Relaxed structures from a DFT study of these cases:
- a regular C-C bond with added 2 F near the interface of SiO2 on the polar faces of 4H-SiC (model 4)
- a regular C-C bond near the interface of SiO2 on the polar faces of 4H-SiC (model 4)

They can include metastable forms and reference structures, such as a clean host or a free molecule. Learned potentials proposed many of the starting structures, and made any amorphous part.

A periodic cell (C92F2H8O62Si118, charge +2), relaxed in r2SCAN:
282
Lattice="11.0972 0 0 -0.4268 11.089 0 -0.2095 -0.4619 25.8273" pbc="T T T"
C 10.214 9.215 0.554
C 1.643 0.396 0.709
C 9.736 1.126 0.719
C 6.714 1.922 0.693
C 0.762 3.332 0.711
C 8.887 4.123 0.65
C 7.176 9.963 0.689
C 4.18 10.672 0.743
C 3.768 2.581 0.827
C 5.921 4.72 0.807
C 2.943 5.541 0.778
C -0.047 6.283 0.764
C 8.043 7.037 0.793
C 5.069 7.743 0.829
C 2.181 8.567 0.765
Si 6.315 0.157 1.249
Si 0.35 1.612 1.336
Si 8.451 2.377 1.295
Si 2.477 3.823 1.347
Si 10.593 4.573 1.337
Si 1.676 6.795 1.298
Si 9.766 7.525 1.305
Si 0.801 9.752 1.305
Si 8.92 10.461 1.25
Si 3.346 0.847 1.367
Si 7.627 5.309 1.365
Si 4.642 6.012 1.354
Si 6.768 8.243 1.384
Si 5.444 3.062 1.509
Si 3.839 8.978 1.51
C 6.345 0.138 3.198
C 0.357 1.608 3.234
C 8.467 2.359 3.216
C 10.597 4.568 3.238
C 1.655 6.802 3.22
C 9.758 7.534 3.22
C 0.789 9.735 3.216
C 8.907 10.471 3.184
C 3.349 0.857 3.265
C 5.472 3.071 3.35
C 2.485 3.824 3.254
C 7.619 5.304 3.263
C 4.65 6.028 3.265
C 6.77 8.266 3.273
C 3.804 8.997 3.35
Si 9.744 1.113 3.832
Si -0.06 6.303 3.838
Si 10.178 9.249 3.842
Si 7.197 9.997 3.84
Si 1.635 0.372 3.854
Si 6.775 1.844 3.875
Si 3.753 2.585 3.898
Si 0.776 3.336 3.856
Si 8.897 4.073 3.864
Si 5.92 4.81 3.9
Si 2.925 5.554 3.851
Si 8.056 7.035 3.866
Si 5.079 7.754 3.907
Si 2.069 8.51 3.873
Si 4.223 10.738 3.884
C 9.74 1.117 5.746
C 2.918 5.56 5.75
C -0.07 6.299 5.743
C 10.172 9.257 5.747
C 1.634 0.378 5.755
C 6.77 1.854 5.777
C 3.764 2.593 5.785
C 0.772 3.336 5.752
C 8.893 4.071 5.765
C 5.916 4.816 5.786
C 8.045 7.034 5.767
C 5.064 7.771 5.791
C 2.061 8.519 5.767
C 7.191 10.001 5.754
C 4.213 10.74 5.777
Si 11.022 -0.108 6.373
Si 8.043 0.626 6.396
Si 5.061 1.367 6.397
Si 2.049 2.109 6.373
Si 10.167 2.839 6.382
Si 7.193 3.58 6.399
Si 4.197 4.328 6.37
Si 1.206 5.064 6.359
Si 9.322 5.798 6.378
Si 6.337 6.541 6.399
Si 3.345 7.284 6.379
Si 0.352 8.024 6.377
Si 8.466 8.765 6.377
Si 5.489 9.506 6.395
Si 2.498 10.245 6.381
C 11.021 -0.099 8.283
C 8.034 0.632 8.316
C 5.057 1.37 8.31
C 2.046 2.121 8.271
C 10.159 2.839 8.302
C 7.187 3.585 8.318
C 4.195 4.33 8.263
C 1.202 5.066 8.258
C 9.312 5.797 8.284
C 6.32 6.547 8.298
C 3.342 7.289 8.279
C 0.349 8.028 8.284
C 8.458 8.767 8.285
C 5.484 9.513 8.313
C 2.498 10.252 8.29
Si 3.759 2.607 8.844
Si 1.638 0.399 8.875
Si 9.736 1.114 8.93
Si 6.759 1.866 8.932
Si 0.764 3.355 8.885
Si 8.898 4.079 8.929
Si 5.894 4.821 8.889
Si 2.91 5.557 8.854
Si -0.076 6.292 8.879
Si 8.028 7.034 8.887
Si 5.042 7.79 8.908
Si 2.065 8.522 8.887
Si 10.164 9.268 8.889
Si 7.194 9.997 8.931
Si 4.201 10.736 8.929
C 3.746 2.613 10.73
C 2.908 5.553 10.744
C 1.643 0.416 10.768
C 0.749 3.363 10.806
C 5.874 4.821 10.802
C -0.074 6.292 10.765
C 8.017 7.028 10.768
C 5.035 7.805 10.815
C 2.067 8.525 10.778
C 10.17 9.274 10.78
C 7.195 10 10.848
C 9.725 1.11 10.852
C 6.753 1.872 10.891
C 8.895 4.08 10.857
C 4.203 10.746 10.883
Si 5.424 3.1 11.348
Si 2.464 3.837 11.316
Si 9.741 7.531 11.335
Si 3.34 0.916 11.383
Si 0.343 1.625 11.399
Si 7.588 5.305 11.417
Si 4.59 6.081 11.379
Si 1.634 6.788 11.356
Si 6.761 8.267 11.427
Si 0.793 9.772 11.361
Si 6.36 0.134 11.503
Si 8.477 2.363 11.505
Si 10.593 4.614 11.497
Si 3.739 9.013 11.489
Si 8.904 10.458 11.513
C 1.67 6.738 13.205
C 9.733 7.52 13.158
C 0.843 9.829 13.207
C 0.358 1.623 13.256
C 4.934 3.252 13.339
C 2.54 3.7 13.302
C 7.523 5.26 13.307
C 4.539 6.129 13.252
C 6.77 8.226 13.321
C 6.409 0.086 13.42
C 3.386 1.159 13.408
C 8.534 2.357 13.441
C 3.574 2.682 13.492
C 10.614 4.634 13.523
C 3.72 9.057 13.48
C 8.925 10.411 13.564
Si 8.089 7.009 13.836
Si 1.643 0.437 13.881
Si 5.747 4.952 13.913
Si 2.896 5.53 13.884
Si 5.061 7.782 13.944
Si 9.857 1.081 14.026
Si 0.776 3.291 13.979
Si -0.016 6.506 13.964
Si 1.886 8.464 13.959
Si 10.347 9.113 13.958
Si 4.228 10.815 14.012
Si 8.839 4.131 14.071
Si 7.17 9.862 14.091
Si 7.152 1.539 14.261
F 5.71 2.439 14.416
C 0.371 8.037 15.175
O 8.421 6.971 15.441
O 1.49 0.414 15.518
O 5.627 4.97 15.529
O 2.808 5.401 15.496
O 5.337 7.553 15.547
O 10.116 1.19 15.643
O 0.881 3.021 15.603
O 8.549 4.356 15.682
O 6.769 9.815 15.71
O 4.287 10.723 15.669
O 7.419 1.619 15.831
Si 0.513 1.539 16.222
H 3.838 0.962 16.312
H 0.354 8.098 16.257
F 3.541 1.851 16.409
Si 8.429 5.762 16.537
Si 5.575 6.274 16.541
Si 5.49 10.167 16.683
Si 2.91 5.448 17.129
O 7.009 6.075 17.314
Si 6.938 1.738 17.387
O 9.763 5.75 17.424
O 5.816 2.878 17.548
O 1.43 5.978 17.527
O 4.248 6.342 17.458
O 6.259 0.311 17.65
O 0.57 1.481 17.799
O 3.374 4.083 17.85
O 4.919 9.124 17.786
Si -0.019 6.184 18.262
O 8.197 1.857 18.37
O -0.282 7.761 18.548
Si 4.652 3.382 18.585
O -0.52 10.383 19.161
Si 0.324 0.871 19.283
O 3.98 -0.336 19.427
O 3.96 2.198 19.387
Si 4.636 9.561 19.357
O 5.523 4.283 19.636
O 0.034 5.234 19.583
Si 0.039 8.936 19.627
O 1.639 8.987 19.771
Si 8.63 1.928 19.947
O 10.249 1.758 19.973
O 6.011 9.999 20.021
O 1.715 0.959 20.086
Si 3.328 0.947 20.15
O 2.255 6.447 20.228
O 4.081 8.313 20.228
O 8.023 3.358 20.451
Si 2.565 7.988 20.647
Si 1.092 5.437 20.781
O 8.042 0.731 20.865
Si 6.519 3.871 20.865
O 8.288 9.237 20.939
O -0.487 8.445 21.076
Si 7.113 10.31 21.129
O 1.826 4.134 21.405
O 5.873 2.579 21.58
O 3.744 1.06 21.718
O 8.598 6.719 21.726
Si 9.19 8.222 21.798
O 6.568 5.124 21.876
O 0.413 6.157 22.06
O 2.172 8.185 22.22
Si 4.634 2.151 22.502
O 6.57 10.034 22.624
Si 7.506 6.094 22.756
O 3.836 3.499 22.909
Si 2.484 4.346 22.895
Si 1.415 7 23.053
O 2.642 5.926 23.308
O 6.643 7.355 23.384
O 9.213 8.532 23.402
Si 6.252 8.916 23.751
O 5.235 1.534 23.882
O 8.247 5.179 23.909
O 4.645 9.022 23.961
O 2.978 -0.331 24.142
O 0.962 1.415 24.107
O 7.676 2.549 24.058
O 10.144 3.289 24.093
O 1.535 3.883 24.093
O 0.003 10.035 24.07
O 0.354 7.446 24.196
Si 10.393 8.661 24.515
Si 8.669 3.737 24.583
Si 1.474 0 24.674
Si 0.485 2.844 24.687
Si 6.288 2.28 24.861
Si 3.471 9.633 24.873
O 7.05 9.44 25.066
O 5.745 3.837 25.218
O 2.457 8.337 25.206
H 9.531 0.676 25.445
H 2.768 5.09 25.514
H -0.263 5.803 25.497
H 7.791 6.58 25.529
H 3.626 2.132 25.56
H 4.802 7.288 25.564

A periodic cell (C92F2H8O62Si118), relaxed in r2SCAN:
282
Lattice="11.0972 0 0 -0.4268 11.089 0 -0.2095 -0.4619 25.8273" pbc="T T T"
C 8.893 4.124 0.643
C 10.22 9.219 0.551
C 1.652 0.398 0.703
C 9.744 1.128 0.712
C 6.72 1.923 0.683
C 0.77 3.335 0.701
C 7.185 9.967 0.688
C 4.188 10.671 0.736
C 3.776 2.581 0.819
C 5.928 4.722 0.802
C 2.952 5.541 0.77
C -0.039 6.284 0.756
C 8.051 7.039 0.786
C 5.078 7.743 0.821
C 2.189 8.566 0.758
Si 6.322 0.158 1.25
Si 0.357 1.614 1.333
Si 8.457 2.377 1.292
Si 2.485 3.823 1.344
Si 10.601 4.574 1.333
Si 1.684 6.794 1.295
Si 9.774 7.527 1.302
Si 0.81 9.753 1.303
Si 8.927 10.464 1.254
Si 3.355 0.848 1.365
Si 7.635 5.31 1.364
Si 4.65 6.013 1.353
Si 6.776 8.244 1.382
Si 5.452 3.063 1.506
Si 3.848 8.978 1.507
C 6.353 0.137 3.19
C 0.367 1.607 3.225
C 8.475 2.358 3.206
C 2.493 3.822 3.246
C 10.606 4.567 3.228
C 1.665 6.8 3.212
C 9.768 7.533 3.212
C 0.798 9.734 3.208
C 8.916 10.471 3.179
C 3.358 0.855 3.257
C 5.481 3.069 3.341
C 7.629 5.303 3.255
C 4.659 6.027 3.256
C 6.779 8.265 3.264
C 3.813 8.995 3.341
Si 9.753 1.114 3.833
Si -0.051 6.301 3.838
Si 10.187 9.248 3.842
Si 7.205 9.996 3.841
Si 1.645 0.371 3.855
Si 6.783 1.843 3.876
Si 3.762 2.583 3.898
Si 0.785 3.334 3.857
Si 8.907 4.071 3.864
Si 5.929 4.808 3.9
Si 2.934 5.552 3.852
Si 8.065 7.034 3.866
Si 5.088 7.752 3.907
Si 2.078 8.508 3.873
Si 4.232 10.736 3.884
C 1.643 0.375 5.745
C 9.751 1.116 5.736
C 0.784 3.333 5.744
C 2.929 5.555 5.74
C -0.059 6.296 5.733
C 10.181 9.255 5.737
C 7.199 9.997 5.742
C 6.78 1.849 5.765
C 3.775 2.589 5.773
C 8.905 4.068 5.755
C 5.927 4.811 5.775
C 8.056 7.032 5.755
C 5.074 7.766 5.78
C 2.07 8.514 5.757
C 4.222 10.735 5.767
Si 11.031 -0.11 6.374
Si 8.053 0.622 6.397
Si 5.071 1.362 6.399
Si 2.062 2.106 6.378
Si 10.179 2.836 6.388
Si 7.205 3.575 6.401
Si 4.21 4.322 6.374
Si 1.218 5.06 6.363
Si 9.332 5.795 6.378
Si 6.348 6.536 6.399
Si 3.356 7.278 6.381
Si 0.361 8.021 6.377
Si 8.474 8.763 6.377
Si 5.498 9.501 6.398
Si 2.506 10.241 6.382
C -0.069 -0.1 8.271
C 8.046 0.626 8.297
C 5.069 1.361 8.293
C 2.062 2.116 8.263
C 10.176 2.836 8.296
C 7.202 3.577 8.301
C 4.211 4.32 8.254
C 1.216 5.061 8.251
C 9.323 5.794 8.271
C 6.332 6.54 8.283
C 3.353 7.28 8.27
C 0.356 8.024 8.271
C 8.465 8.765 8.273
C 5.492 9.505 8.301
C 2.504 10.245 8.277
Si 1.645 0.395 8.878
Si 9.741 1.113 8.938
Si 6.772 1.856 8.938
Si 3.779 2.597 8.858
Si 0.784 3.349 8.899
Si 8.909 4.074 8.934
Si 5.912 4.81 8.895
Si 2.927 5.544 8.863
Si -0.065 6.286 8.879
Si 8.037 7.032 8.887
Si 5.055 7.78 8.91
Si 2.073 8.514 8.884
Si 10.17 9.267 8.889
Si 7.199 9.998 8.938
Si 4.208 10.729 8.932
C 3.778 2.595 10.725
C 2.93 5.533 10.739
C 1.644 0.41 10.755
C 9.725 1.113 10.842
C 6.762 1.86 10.842
C 0.781 3.357 10.807
C 8.911 4.078 10.838
C 5.902 4.809 10.781
C -0.061 6.285 10.752
C 8.027 7.032 10.755
C 5.047 7.787 10.802
C 2.072 8.51 10.759
C 10.172 9.274 10.767
C 7.194 10.005 10.841
C 4.203 10.728 10.851
Si 1.653 6.768 11.349
Si 9.751 7.529 11.326
Si 0.797 9.765 11.348
Si 3.349 0.899 11.386
Si 0.338 1.623 11.404
Si 5.461 3.084 11.398
Si 2.512 3.808 11.352
Si 7.607 5.306 11.414
Si 4.619 6.055 11.383
Si 6.767 8.273 11.427
Si 6.344 0.143 11.517
Si 8.456 2.365 11.525
Si 10.612 4.601 11.496
Si 3.747 8.995 11.479
Si 8.901 10.466 11.52
C 9.748 7.523 13.142
C 1.695 6.702 13.191
C 0.847 9.818 13.185
C 0.311 1.627 13.253
C 5.221 3.057 13.321
C 2.657 3.646 13.32
C 7.557 5.288 13.295
C 4.593 6.071 13.25
C 6.774 8.26 13.312
C 6.34 0.127 13.415
C 3.387 1.113 13.362
C 8.402 2.373 13.431
C 3.72 9.005 13.434
C 3.755 2.615 13.471
C 10.651 4.617 13.496
C 8.911 10.431 13.544
Si 1.618 0.444 13.844
Si 8.092 7.033 13.822
Si 5.792 4.812 13.871
Si 2.947 5.489 13.866
Si -0.002 6.49 13.938
Si 5.08 7.745 13.923
Si 1.903 8.444 13.923
Si 10.344 9.124 13.939
Si 9.723 1.141 14.017
Si 0.833 3.273 13.96
Si 8.844 4.107 14.03
Si 4.197 10.776 14.027
Si 7.134 9.948 14.066
Si 6.581 1.846 14.249
C 0.384 8.031 15.146
F 5.154 1.619 15.253
O 8.429 7.029 15.432
O 1.447 0.407 15.481
O 5.656 4.911 15.501
O 2.814 5.401 15.487
O 5.361 7.516 15.534
O 10.061 1.221 15.631
O 0.902 3.008 15.593
O 8.651 4.416 15.647
O 7.373 1.98 15.739
O 6.769 9.842 15.693
O 4.159 10.395 15.658
Si 0.47 1.532 16.179
H 0.389 8.094 16.227
Si 8.471 5.797 16.495
Si 5.611 6.217 16.493
H 3.676 0.637 16.593
Si 5.459 10.144 16.635
Si 2.923 5.452 17.107
F 3.28 1.274 17.155
Si 6.86 1.825 17.267
O 7.043 6.049 17.282
O 9.785 5.818 17.425
O 4.299 6.281 17.444
O 6.204 0.372 17.492
O 1.465 6.044 17.523
O 5.731 2.921 17.632
O 0.511 1.476 17.763
O 4.968 9.148 17.834
O 3.293 4.079 17.875
Si 0.011 6.237 18.238
O 8.096 1.86 18.331
Si 4.584 3.432 18.641
O -0.244 7.81 18.558
O -0.548 10.413 19.186
Si 0.287 0.91 19.251
Si 4.649 9.635 19.363
O 3.991 -0.265 19.453
O 3.904 2.322 19.556
O 0.069 5.288 19.569
Si 0.045 8.981 19.638
O 5.452 4.363 19.684
O 1.642 9.058 19.817
O 10.202 1.809 19.912
Si 8.576 1.957 19.877
O 6.015 10.099 20.032
O 1.672 0.997 20.077
Si 3.286 0.993 20.168
O 2.285 6.514 20.245
O 4.096 8.402 20.272
O 7.97 3.384 20.409
Si 2.583 8.056 20.67
Si 1.122 5.491 20.765
O 8.068 0.777 20.882
Si 6.48 3.898 20.858
O 8.273 9.256 20.945
O -0.489 8.475 21.084
Si 7.124 10.364 21.135
O 1.85 4.184 21.392
O 5.851 2.605 21.596
O 8.607 6.736 21.73
O 3.694 1.063 21.754
Si 9.186 8.245 21.795
O 6.571 5.136 21.896
O 0.434 6.192 22.054
O 2.184 8.225 22.249
Si 4.607 2.159 22.503
O 6.584 10.065 22.634
Si 7.517 6.104 22.757
O 3.815 3.505 22.941
Si 2.479 4.374 22.892
Si 1.426 7.028 23.058
O 2.65 5.951 23.32
O 6.659 7.372 23.386
O 9.212 8.552 23.403
Si 6.268 8.934 23.747
O 5.226 1.541 23.881
O 8.265 5.185 23.906
O 7.672 2.555 24.049
O 4.66 9.029 23.957
O 2.984 -0.338 24.14
O 0.999 1.432 24.102
O 10.138 3.263 24.088
O 1.498 3.922 24.071
O 0 10.056 24.069
O 0.354 7.464 24.196
Si 10.393 8.678 24.514
Si 8.67 3.736 24.578
Si 1.485 0.007 24.672
Si 0.49 2.852 24.68
Si 6.285 2.283 24.853
Si 3.481 9.632 24.87
O 7.061 9.453 25.065
O 5.752 3.843 25.211
O 2.469 8.334 25.198
H 9.538 0.675 25.439
H 2.778 5.09 25.506
H -0.255 5.805 25.488
H 7.8 6.581 25.523
H 3.633 2.131 25.553
H 4.812 7.288 25.556

A periodic cell (C92F2H8O62Si118, charge +2), relaxed in r2SCAN:
282
Lattice="11.0972 0 0 -0.4268 11.089 0 -0.2095 -0.4619 25.8273" pbc="T T T"
C 8.887 4.125 0.647
C 10.213 9.216 0.554
C 1.643 0.396 0.706
C 9.736 1.127 0.716
C 6.715 1.923 0.688
C 0.762 3.333 0.709
C 7.176 9.965 0.687
C 4.18 10.673 0.74
C 3.768 2.581 0.824
C 5.921 4.722 0.805
C 2.943 5.542 0.776
C -0.047 6.283 0.763
C 8.043 7.038 0.791
C 5.069 7.743 0.826
C 2.181 8.568 0.762
Si 6.315 0.158 1.247
Si 0.35 1.612 1.335
Si 8.451 2.377 1.293
Si 2.477 3.824 1.345
Si 10.594 4.573 1.336
Si 1.676 6.796 1.296
Si 9.766 7.525 1.305
Si 0.801 9.753 1.304
Si 8.919 10.463 1.25
Si 3.346 0.848 1.365
Si 7.627 5.31 1.365
Si 4.642 6.013 1.353
Si 6.768 8.243 1.383
Si 5.444 3.063 1.506
Si 3.839 8.979 1.507
C 6.345 0.138 3.195
C 0.357 1.607 3.231
C 8.466 2.359 3.212
C 10.597 4.567 3.235
C 1.655 6.801 3.217
C 9.757 7.534 3.218
C 0.789 9.734 3.213
C 8.906 10.471 3.182
C 3.348 0.856 3.262
C 5.471 3.07 3.346
C 2.484 3.823 3.252
C 7.619 5.304 3.261
C 4.65 6.027 3.262
C 6.77 8.266 3.27
C 3.803 8.996 3.346
Si 9.743 1.113 3.83
Si 2.924 5.554 3.85
Si -0.061 6.302 3.837
Si 10.177 9.249 3.84
Si 7.197 9.997 3.839
Si 1.635 0.371 3.853
Si 6.774 1.843 3.873
Si 3.752 2.584 3.896
Si 0.775 3.335 3.855
Si 8.897 4.072 3.862
Si 5.919 4.809 3.898
Si 8.055 7.034 3.865
Si 5.078 7.753 3.905
Si 2.068 8.51 3.872
Si 4.223 10.737 3.882
C 9.739 1.115 5.744
C 0.771 3.334 5.75
C 2.916 5.559 5.747
C -0.071 6.298 5.741
C 10.171 9.255 5.744
C 1.633 0.376 5.752
C 6.769 1.851 5.774
C 3.763 2.591 5.782
C 8.892 4.069 5.762
C 5.915 4.814 5.783
C 8.044 7.033 5.764
C 5.063 7.769 5.788
C 2.06 8.517 5.764
C 7.19 9.999 5.751
C 4.212 10.738 5.774
Si 11.021 -0.11 6.371
Si 8.042 0.624 6.394
Si 5.06 1.365 6.395
Si 2.048 2.107 6.371
Si 10.166 2.837 6.38
Si 7.192 3.578 6.397
Si 4.196 4.326 6.368
Si 1.205 5.062 6.357
Si 9.321 5.796 6.375
Si 6.336 6.539 6.397
Si 3.344 7.282 6.377
Si 0.351 8.022 6.375
Si 8.465 8.763 6.375
Si 5.488 9.504 6.394
Si 2.497 10.243 6.379
C 11.02 -0.102 8.28
C 8.032 0.629 8.314
C 5.056 1.367 8.307
C 2.044 2.118 8.267
C 10.158 2.836 8.299
C 7.185 3.582 8.315
C 4.194 4.326 8.26
C 1.2 5.063 8.255
C 9.31 5.794 8.281
C 6.318 6.544 8.295
C 3.34 7.286 8.277
C 0.348 8.025 8.281
C 8.457 8.763 8.283
C 5.482 9.51 8.31
C 2.497 10.25 8.287
Si 3.757 2.603 8.842
Si 1.636 0.396 8.874
Si 9.735 1.11 8.928
Si 6.757 1.862 8.931
Si 0.762 3.351 8.883
Si 8.896 4.076 8.926
Si 5.892 4.817 8.886
Si 2.909 5.553 8.852
Si -0.078 6.288 8.875
Si 8.026 7.031 8.885
Si 5.041 7.787 8.906
Si 2.063 8.52 8.885
Si 10.163 9.265 8.887
Si 7.192 9.993 8.93
Si 4.2 10.733 8.928
C 3.744 2.608 10.725
C 2.906 5.548 10.741
C 1.642 0.412 10.765
C 9.724 1.104 10.85
C 0.747 3.359 10.802
C 5.872 4.817 10.798
C -0.076 6.288 10.761
C 8.014 7.023 10.766
C 5.033 7.801 10.812
C 2.065 8.522 10.775
C 10.169 9.269 10.779
C 7.193 9.995 10.846
C 6.75 1.867 10.889
C 8.893 4.075 10.853
C 4.202 10.741 10.876
Si 5.42 3.095 11.345
Si 2.462 3.831 11.315
Si 9.739 7.527 11.332
Si 3.34 0.91 11.385
Si 0.343 1.62 11.398
Si 7.585 5.3 11.414
Si 4.589 6.077 11.374
Si 1.632 6.785 11.35
Si 6.758 8.262 11.426
Si 0.791 9.77 11.362
Si 6.356 0.127 11.503
Si 8.475 2.357 11.501
Si 10.591 4.61 11.492
Si 3.736 9.01 11.488
Si 8.901 10.452 11.51
C 4.538 6.126 13.249
C 1.666 6.735 13.198
C 9.731 7.515 13.155
C 0.842 9.828 13.209
C 0.359 1.618 13.257
C 4.935 3.247 13.329
C 2.535 3.697 13.297
C 7.519 5.253 13.306
C 6.766 8.217 13.323
C 6.406 0.075 13.416
C 3.386 1.151 13.387
C 8.535 2.348 13.436
C 3.572 2.675 13.487
C 10.609 4.631 13.515
C 3.717 9.053 13.475
C 8.923 10.402 13.559
Si 8.088 7.002 13.832
Si 1.652 0.439 13.886
Si 5.742 4.944 13.907
Si 2.893 5.528 13.866
Si 5.055 7.779 13.944
Si 9.855 1.07 14.018
Si 0.768 3.289 13.974
Si -0.019 6.501 13.957
Si 1.887 8.462 13.954
Si 10.346 9.108 13.954
Si 4.224 10.813 14.033
Si 8.838 4.122 14.063
Si 7.167 9.853 14.094
Si 7.15 1.526 14.249
F 5.721 2.44 14.389
C 0.372 8.029 15.171
O 8.422 6.96 15.439
O 1.5 0.436 15.523
O 5.62 4.956 15.528
O 2.806 5.415 15.488
O 10.103 1.17 15.641
O 0.842 3.03 15.606
O 5.321 7.536 15.553
O 8.554 4.344 15.678
O 6.782 9.794 15.714
O 4.307 10.683 15.66
O 7.41 1.612 15.82
F 3.543 2.281 15.896
Si 0.494 1.535 16.213
H 0.354 8.093 16.253
Si 8.437 5.75 16.529
Si 5.584 6.261 16.538
H 3.383 2.948 16.561
Si 5.481 10.152 16.672
Si 2.919 5.459 17.108
O 7.016 6.056 17.311
Si 6.948 1.7 17.378
O 9.772 5.738 17.421
O 4.264 6.306 17.485
O 5.803 2.825 17.56
O 1.445 5.941 17.553
O 6.303 0.269 17.662
O 3.417 4.014 17.723
O 0.571 1.492 17.795
O 4.908 9.112 17.787
Si -0.018 6.172 18.266
O 8.205 1.87 18.357
O -0.263 7.753 18.536
Si 4.683 3.368 18.604
O -0.522 10.375 19.141
Si 0.319 0.864 19.272
O 3.906 2.223 19.377
Si 4.642 9.556 19.353
O 4.008 -0.321 19.453
O 5.525 4.296 19.632
O 0.026 5.232 19.595
Si 0.044 8.933 19.614
O 1.643 8.997 19.767
Si 8.628 1.928 19.936
O 10.245 1.746 19.97
O 6.027 9.963 20.02
O 1.707 0.943 20.081
Si 3.319 0.948 20.156
O 2.245 6.452 20.232
O 4.076 8.313 20.229
O 8.025 3.363 20.44
Si 2.561 7.995 20.649
Si 1.084 5.444 20.792
O 8.019 0.74 20.85
Si 6.53 3.877 20.867
O 8.315 9.264 20.945
O -0.481 8.433 21.06
Si 7.115 10.311 21.126
O 1.828 4.141 21.408
O 5.867 2.582 21.558
O 3.729 1.088 21.721
O 8.591 6.73 21.715
Si 9.198 8.227 21.795
O 6.572 5.129 21.874
O 0.409 6.159 22.073
O 2.165 8.19 22.221
Si 4.635 2.168 22.5
O 6.574 10.038 22.622
Si 7.509 6.104 22.755
O 3.854 3.527 22.9
Si 2.49 4.355 22.898
Si 1.414 7.007 23.061
O 2.641 5.934 23.314
O 6.641 7.36 23.381
O 9.219 8.527 23.4
Si 6.252 8.921 23.749
O 5.24 1.547 23.873
O 8.252 5.186 23.902
O 4.645 9.029 23.956
O 2.978 -0.327 24.14
O 0.952 1.413 24.105
O 7.679 2.558 24.051
O 10.15 3.303 24.089
O 1.551 3.872 24.093
O 0.005 10.034 24.067
O 0.355 7.447 24.204
Si 10.393 8.663 24.519
Si 8.673 3.744 24.581
Si 1.472 0.001 24.673
Si 0.487 2.845 24.686
Si 6.293 2.286 24.859
Si 3.47 9.636 24.871
O 7.051 9.441 25.064
O 5.748 3.842 25.215
O 2.458 8.339 25.202
H 9.531 0.676 25.443
H 2.769 5.09 25.513
H -0.265 5.803 25.495
H 7.791 6.581 25.527
H 3.625 2.132 25.557
H 4.802 7.288 25.561
